Relaxed structures from a DFT study of CH2CHCHCH2O adsorbed on Ru(10-15)

They can include metastable forms and reference structures, such as a clean host or a free molecule. Learned potentials proposed many of the starting structures, and made any amorphous part.

A slab (C4H6ORu80), relaxed in rev-vdW-DF2 with the first 40 atoms held:
91
Lattice="12.5651 0 0 -1.1695 10.7792 0 0 0 25" pbc="T T F"
Ru 6.883 0.747 6
Ru 6.591 3.442 6
Ru 6.299 6.136 6
Ru 6.006 8.831 6
Ru 0.308 0.034 6.134
Ru 0.016 2.728 6.134
Ru -0.276 5.423 6.134
Ru -0.569 8.118 6.134
Ru 4.544 1.856 6.803
Ru 4.252 4.551 6.803
Ru 3.96 7.246 6.803
Ru 3.667 9.941 6.803
Ru 10.535 1.143 6.937
Ru 10.242 3.838 6.937
Ru 9.95 6.533 6.937
Ru 9.657 9.227 6.937
Ru 2.498 0.271 7.607
Ru 2.205 2.966 7.607
Ru 1.913 5.661 7.607
Ru 1.621 8.355 7.607
Ru 8.196 2.252 7.741
Ru 7.903 4.947 7.741
Ru 7.611 7.642 7.741
Ru 7.318 10.337 7.741
Ru 0.159 1.381 8.411
Ru -0.134 4.075 8.411
Ru -0.426 6.77 8.411
Ru -0.718 9.465 8.411
Ru 6.149 0.667 8.544
Ru 5.857 3.362 8.544
Ru 5.564 6.057 8.544
Ru 5.272 8.752 8.544
Ru 10.385 2.49 9.214
Ru 10.092 5.185 9.214
Ru 9.8 7.88 9.214
Ru 9.508 10.574 9.214
Ru 3.81 1.777 9.348
Ru 3.518 4.471 9.348
Ru 3.225 7.166 9.348
Ru 2.933 9.861 9.348
Ru 8.348 0.905 10.011
Ru 8.059 3.599 10.011
Ru 7.763 6.294 10.005
Ru 7.472 8.994 10.008
Ru 1.767 0.193 10.124
Ru 1.472 2.888 10.116
Ru 1.182 5.578 10.113
Ru 0.889 8.28 10.111
Ru 6.001 2.017 10.794
Ru 5.71 4.711 10.795
Ru 5.42 7.406 10.791
Ru 5.126 10.101 10.795
Ru 11.971 1.3 10.939
Ru 11.694 3.984 10.947
Ru 11.39 6.696 10.937
Ru 11.094 9.38 10.958
Ru 3.929 0.429 11.643
Ru 3.634 3.121 11.65
Ru 3.35 5.813 11.638
Ru 3.054 8.515 11.644
Ru 9.644 2.413 11.724
Ru 9.35 5.105 11.708
Ru 9.055 7.796 11.718
Ru 8.758 10.492 11.733
Ru 1.565 1.539 12.335
Ru 1.301 4.237 12.326
Ru 1.011 6.93 12.316
Ru 0.705 9.626 12.333
Ru 7.551 0.821 12.471
Ru 7.256 3.518 12.47
Ru 6.967 6.211 12.468
Ru 6.672 8.907 12.47
Ru 11.643 5.36 13.119
Ru 11.358 8.042 13.138
Ru 11.009 10.725 13.101
Ru 5.326 1.942 13.231
Ru 11.885 2.696 13.167
Ru 5.038 4.639 13.23
Ru 4.742 7.332 13.226
Ru 4.448 10.026 13.231
O 11.514 2.843 15.027
H 9.736 5.106 14.968
H 9.476 7.649 15.041
C 10.826 5.207 15.076
C 10.566 7.757 15.089
C 11.34 6.54 15.218
H -0.219 6.636 15.643
H 10.898 8.607 15.698
C 11.505 4.053 15.786
H -0.016 4.325 16.034
H 10.98 3.825 16.734

A slab (C4H6ORu80), relaxed in rev-vdW-DF2 with the first 40 atoms held:
91
Lattice="12.5651 0 0 -1.1695 10.7792 0 0 0 25" pbc="T T F"
Ru 6.883 0.747 6
Ru 6.591 3.442 6
Ru 6.299 6.136 6
Ru 6.006 8.831 6
Ru 0.308 0.034 6.134
Ru 0.016 2.728 6.134
Ru -0.276 5.423 6.134
Ru -0.569 8.118 6.134
Ru 4.544 1.856 6.803
Ru 4.252 4.551 6.803
Ru 3.96 7.246 6.803
Ru 3.667 9.941 6.803
Ru 10.535 1.143 6.937
Ru 10.242 3.838 6.937
Ru 9.95 6.533 6.937
Ru 9.657 9.227 6.937
Ru 2.498 0.271 7.607
Ru 2.205 2.966 7.607
Ru 1.913 5.661 7.607
Ru 1.621 8.355 7.607
Ru 8.196 2.252 7.741
Ru 7.903 4.947 7.741
Ru 7.611 7.642 7.741
Ru 7.318 10.337 7.741
Ru 0.159 1.381 8.411
Ru -0.134 4.075 8.411
Ru -0.426 6.77 8.411
Ru -0.718 9.465 8.411
Ru 6.149 0.667 8.544
Ru 5.857 3.362 8.544
Ru 5.564 6.057 8.544
Ru 5.272 8.752 8.544
Ru 10.385 2.49 9.214
Ru 10.092 5.185 9.214
Ru 9.8 7.88 9.214
Ru 9.508 10.574 9.214
Ru 3.81 1.777 9.348
Ru 3.518 4.471 9.348
Ru 3.225 7.166 9.348
Ru 2.933 9.861 9.348
Ru 8.346 0.906 10.008
Ru 8.058 3.605 10.013
Ru 7.766 6.295 10.011
Ru 7.472 8.988 10.008
Ru 1.761 0.194 10.119
Ru 1.471 2.885 10.117
Ru 1.181 5.582 10.119
Ru 0.89 8.277 10.12
Ru 6.006 2.014 10.792
Ru 5.71 4.708 10.794
Ru 5.419 7.406 10.793
Ru 5.125 10.101 10.795
Ru 11.383 6.689 10.928
Ru 11.094 9.386 10.946
Ru 11.968 1.296 10.957
Ru 11.687 3.99 10.957
Ru 3.922 0.423 11.645
Ru 3.641 3.12 11.644
Ru 3.345 5.824 11.643
Ru 3.05 8.509 11.644
Ru 9.636 2.404 11.712
Ru 9.348 5.106 11.737
Ru 9.045 7.795 11.734
Ru 8.758 10.482 11.71
Ru 1.58 1.543 12.331
Ru 1.349 4.24 12.307
Ru 0.977 6.909 12.328
Ru 0.692 9.621 12.333
Ru 7.544 0.816 12.47
Ru 7.254 3.517 12.473
Ru 6.966 6.207 12.47
Ru 6.667 8.903 12.472
Ru 11.627 5.338 13.135
Ru 11.296 8.016 13.084
Ru 11.069 10.716 13.136
Ru 5.326 1.941 13.227
Ru 11.869 2.662 13.183
Ru 5.031 4.636 13.23
Ru 4.739 7.33 13.23
Ru 4.443 10.026 13.229
H 9.601 1.806 14.63
O 11.854 4.136 14.787
C 10.61 2.154 14.88
H 9.128 10.186 14.953
C 10.169 10.51 15.058
C 11.587 1.143 15.176
H 9.82 4.111 15.343
C 10.743 3.528 15.494
H -0.069 1.458 15.7
H 10.785 9.851 15.68
H 10.992 3.519 16.571

A slab (C4H6ORu80), relaxed in rev-vdW-DF2 with the first 40 atoms held:
91
Lattice="12.5651 0 0 -1.1695 10.7792 0 0 0 25" pbc="T T F"
Ru 6.883 0.747 6
Ru 6.591 3.442 6
Ru 6.299 6.136 6
Ru 6.006 8.831 6
Ru 0.308 0.034 6.134
Ru 0.016 2.728 6.134
Ru -0.276 5.423 6.134
Ru -0.569 8.118 6.134
Ru 4.544 1.856 6.803
Ru 4.252 4.551 6.803
Ru 3.96 7.246 6.803
Ru 3.667 9.941 6.803
Ru 10.535 1.143 6.937
Ru 10.242 3.838 6.937
Ru 9.95 6.533 6.937
Ru 9.657 9.227 6.937
Ru 2.498 0.271 7.607
Ru 2.205 2.966 7.607
Ru 1.913 5.661 7.607
Ru 1.621 8.355 7.607
Ru 8.196 2.252 7.741
Ru 7.903 4.947 7.741
Ru 7.611 7.642 7.741
Ru 7.318 10.337 7.741
Ru 0.159 1.381 8.411
Ru -0.134 4.075 8.411
Ru -0.426 6.77 8.411
Ru -0.718 9.465 8.411
Ru 6.149 0.667 8.544
Ru 5.857 3.362 8.544
Ru 5.564 6.057 8.544
Ru 5.272 8.752 8.544
Ru 10.385 2.49 9.214
Ru 10.092 5.185 9.214
Ru 9.8 7.88 9.214
Ru 9.508 10.574 9.214
Ru 3.81 1.777 9.348
Ru 3.518 4.471 9.348
Ru 3.225 7.166 9.348
Ru 2.933 9.861 9.348
Ru 8.349 0.908 10.011
Ru 8.057 3.598 10.009
Ru 7.762 6.295 10.006
Ru 7.473 8.992 10.012
Ru 1.764 0.193 10.113
Ru 1.474 2.883 10.122
Ru 1.182 5.581 10.115
Ru 0.889 8.276 10.115
Ru 6.005 2.014 10.795
Ru 5.709 4.711 10.796
Ru 5.421 7.403 10.793
Ru 5.125 10.099 10.795
Ru 11.387 6.679 10.905
Ru 11.974 1.293 10.953
Ru 11.677 3.994 10.954
Ru 11.111 9.395 10.957
Ru 3.928 0.426 11.648
Ru 3.638 3.122 11.642
Ru 3.342 5.815 11.647
Ru 3.057 8.508 11.641
Ru 9.638 2.413 11.731
Ru 9.351 5.104 11.714
Ru 9.063 7.797 11.706
Ru 8.769 10.489 11.722
Ru 1.575 1.533 12.334
Ru 1.286 4.226 12.331
Ru 0.98 6.929 12.325
Ru 0.73 9.624 12.322
Ru 7.553 0.819 12.471
Ru 7.259 3.515 12.471
Ru 6.967 6.21 12.469
Ru 6.674 8.903 12.472
Ru 11.894 2.669 13.107
Ru 11.631 5.372 13.139
Ru 11.325 8.037 13.124
Ru 5.325 1.942 13.229
Ru 5.036 4.636 13.232
Ru 4.745 7.331 13.228
Ru 4.452 10.025 13.231
Ru 11.051 10.702 13.167
H 9.384 6.747 14.796
C 10.459 6.802 15.006
O 10.483 10.496 14.967
C 11.132 5.537 15.202
C 10.991 8.108 15.245
H 9.037 9.027 15.187
H 10.481 4.692 15.456
C 10.057 9.262 15.549
H -0.586 8.172 15.721
H -0.494 5.558 15.77
H 10 9.438 16.641

A slab (C4H6ORu80), relaxed in rev-vdW-DF2 with the first 40 atoms held:
91
Lattice="12.5651 0 0 -1.1695 10.7792 0 0 0 25" pbc="T T F"
Ru 6.883 0.747 6
Ru 6.591 3.442 6
Ru 6.299 6.136 6
Ru 6.006 8.831 6
Ru 0.308 0.034 6.134
Ru 0.016 2.728 6.134
Ru -0.276 5.423 6.134
Ru -0.569 8.118 6.134
Ru 4.544 1.856 6.803
Ru 4.252 4.551 6.803
Ru 3.96 7.246 6.803
Ru 3.667 9.941 6.803
Ru 10.535 1.143 6.937
Ru 10.242 3.838 6.937
Ru 9.95 6.533 6.937
Ru 9.657 9.227 6.937
Ru 2.498 0.271 7.607
Ru 2.205 2.966 7.607
Ru 1.913 5.661 7.607
Ru 1.621 8.355 7.607
Ru 8.196 2.252 7.741
Ru 7.903 4.947 7.741
Ru 7.611 7.642 7.741
Ru 7.318 10.337 7.741
Ru 0.159 1.381 8.411
Ru -0.134 4.075 8.411
Ru -0.426 6.77 8.411
Ru -0.718 9.465 8.411
Ru 6.149 0.667 8.544
Ru 5.857 3.362 8.544
Ru 5.564 6.057 8.544
Ru 5.272 8.752 8.544
Ru 10.385 2.49 9.214
Ru 10.092 5.185 9.214
Ru 9.8 7.88 9.214
Ru 9.508 10.574 9.214
Ru 3.81 1.777 9.348
Ru 3.518 4.471 9.348
Ru 3.225 7.166 9.348
Ru 2.933 9.861 9.348
Ru 8.365 0.916 10.032
Ru 8.064 3.593 10.03
Ru 7.761 6.296 10.01
Ru 7.467 8.996 10.003
Ru 1.767 0.19 10.118
Ru 1.474 2.889 10.109
Ru 1.179 5.58 10.114
Ru 0.89 8.283 10.111
Ru 5.996 2.019 10.79
Ru 5.704 4.71 10.789
Ru 5.414 7.402 10.792
Ru 5.121 10.102 10.799
Ru 11.978 1.294 10.936
Ru 11.686 3.983 10.907
Ru 11.398 6.686 10.949
Ru 11.096 9.376 10.951
Ru 3.929 0.417 11.632
Ru 3.626 3.119 11.647
Ru 3.341 5.815 11.632
Ru 3.052 8.517 11.636
Ru 9.337 5.122 11.747
Ru 9.043 7.815 11.711
Ru 8.758 10.475 11.732
Ru 9.588 2.407 11.843
Ru 1.591 1.54 12.331
Ru 1.289 4.224 12.336
Ru 1.031 6.946 12.322
Ru 0.705 9.632 12.339
Ru 7.524 0.8 12.478
Ru 7.198 3.507 12.468
Ru 6.93 6.226 12.469
Ru 6.666 8.907 12.465
Ru 11.93 2.657 13.063
Ru 11.676 5.363 13.112
Ru 11.351 8.014 13.123
Ru 11.028 10.745 13.088
Ru 5.295 1.935 13.228
Ru 5.002 4.637 13.229
Ru 4.722 7.332 13.226
Ru 4.432 10.02 13.235
H 8.871 5.408 13.852
O 10.113 2.556 13.958
C 9.848 5.022 14.272
H 9.225 7.726 14.729
C 9.716 3.624 14.837
C 10.604 6.055 14.938
C 10.284 7.474 14.882
H 8.655 3.43 15.1
H 11.32 5.729 15.707
H 10.756 8.086 15.665
H 10.323 3.525 15.754

A slab (C4H6ORu80), relaxed in rev-vdW-DF2 with the first 40 atoms held:
91
Lattice="12.5651 0 0 -1.1695 10.7792 0 0 0 25" pbc="T T F"
Ru 6.883 0.747 6
Ru 6.591 3.442 6
Ru 6.299 6.136 6
Ru 6.006 8.831 6
Ru 0.308 0.034 6.134
Ru 0.016 2.728 6.134
Ru -0.276 5.423 6.134
Ru -0.569 8.118 6.134
Ru 4.544 1.856 6.803
Ru 4.252 4.551 6.803
Ru 3.96 7.246 6.803
Ru 3.667 9.941 6.803
Ru 10.535 1.143 6.937
Ru 10.242 3.838 6.937
Ru 9.95 6.533 6.937
Ru 9.657 9.227 6.937
Ru 2.498 0.271 7.607
Ru 2.205 2.966 7.607
Ru 1.913 5.661 7.607
Ru 1.621 8.355 7.607
Ru 8.196 2.252 7.741
Ru 7.903 4.947 7.741
Ru 7.611 7.642 7.741
Ru 7.318 10.337 7.741
Ru 0.159 1.381 8.411
Ru -0.134 4.075 8.411
Ru -0.426 6.77 8.411
Ru -0.718 9.465 8.411
Ru 6.149 0.667 8.544
Ru 5.857 3.362 8.544
Ru 5.564 6.057 8.544
Ru 5.272 8.752 8.544
Ru 10.385 2.49 9.214
Ru 10.092 5.185 9.214
Ru 9.8 7.88 9.214
Ru 9.508 10.574 9.214
Ru 3.81 1.777 9.348
Ru 3.518 4.471 9.348
Ru 3.225 7.166 9.348
Ru 2.933 9.861 9.348
Ru 8.351 0.908 10.012
Ru 8.057 3.603 10.011
Ru 7.765 6.293 10.009
Ru 7.469 8.99 10.006
Ru 1.766 0.192 10.115
Ru 1.472 2.888 10.113
Ru 1.181 5.577 10.122
Ru 0.889 8.276 10.115
Ru 6.002 2.015 10.795
Ru 5.713 4.709 10.795
Ru 5.417 7.406 10.796
Ru 5.128 10.098 10.793
Ru 11.095 9.374 10.905
Ru 11.988 1.311 10.957
Ru 11.681 3.988 10.953
Ru 11.384 6.688 10.954
Ru 3.934 0.424 11.641
Ru 3.635 3.121 11.648
Ru 3.346 5.817 11.642
Ru 3.05 8.509 11.647
Ru 9.646 2.404 11.722
Ru 9.345 5.107 11.731
Ru 9.059 7.799 11.714
Ru 8.771 10.491 11.707
Ru 1.608 1.54 12.321
Ru 1.282 4.228 12.334
Ru 0.994 6.921 12.331
Ru 0.688 9.624 12.325
Ru 7.551 0.819 12.472
Ru 7.261 3.514 12.471
Ru 6.966 6.21 12.471
Ru 6.674 8.905 12.469
Ru 11.601 5.364 13.107
Ru 11.339 8.067 13.139
Ru 11.032 10.732 13.124
Ru 5.329 1.941 13.231
Ru 11.928 2.618 13.167
Ru 5.033 4.637 13.229
Ru 4.744 7.331 13.232
Ru 4.453 10.026 13.228
H 9.097 9.446 14.803
O 11.367 2.414 14.969
C 10.173 9.499 15.009
C 11.877 0.025 15.247
H 9.923 0.943 15.193
C 10.846 8.233 15.203
H 10.195 7.388 15.457
C 10.944 1.179 15.552
H 0.301 0.088 15.72
H -0.779 8.254 15.769
H 10.889 1.355 16.644
